Relaxed point defects in TiNbMoN3 (R3c)

Each is one defect in a periodic cell, named by the atoms that it adds and removes. Nearby atoms may have rearranged, and its site needn't be the most stable one. Unless it was free, the lattice is the bulk crystal's, which may come from another functional.

One interstitial H atom (HMo8N24Nb8Ti8), relaxed in r2SCAN with the lattice free:
49
Lattice="5.006 -2.8862 -11.303 5.0053 2.8909 11.3015 -0.0026 -0.0006 16.9535" pbc="T T T"
Nb 4.997 -2.868 -8.472
N 4.159 -1.483 -4.228
Nb 2.516 -1.426 -2.803
N 5.777 -1.501 -1.463
Mo 7.5 -1.423 0.04
Ti 4.988 0.009 0.035
N 4.161 -1.414 1.434
N 1.644 -0.026 1.42
N 6.671 -0.025 1.546
Ti 2.509 -1.417 2.838
Nb 4.984 -0.004 2.864
N 5.871 -1.47 4.254
N 3.3 -0.01 4.289
N 8.311 0.001 4.252
Ti 5.007 -2.882 5.64
Nb 7.496 -1.421 5.678
Mo 5.039 0.003 5.688
Ti 7.503 1.414 5.665
N 4.204 -1.435 7.072
N 1.659 0.025 7.077
N 6.669 0.035 7.104
N 4.159 1.425 7.079
Mo 2.532 -1.407 8.525
Ti 4.987 0.01 8.492
Nb 2.518 1.41 8.5
N 5.851 -1.412 9.903
N 3.365 -0.012 9.948
N 8.36 -0.032 9.895
N 5.815 1.44 9.909
Ti 7.498 -1.408 11.314
Nb 5.04 0.002 11.33
Nb 10.008 0.004 11.309
Mo 7.503 1.41 11.336
N 1.716 -0.003 12.714
N 4.159 1.47 12.719
N 6.704 -0.012 12.761
Mo 0.026 -0.003 14.148
Mo 4.967 -0.005 14.162
Ti 2.517 1.419 14.15
N 8.413 0.048 15.509
N 5.844 1.454 15.504
N 3.349 0.027 15.592
H 6.675 -0.059 16.371
Nb 7.505 1.444 16.989
Mo 5.01 2.873 16.967
N 4.204 1.426 18.383
Mo 2.512 1.409 19.813
Ti 4.998 2.871 19.767
N 5.855 1.47 21.204
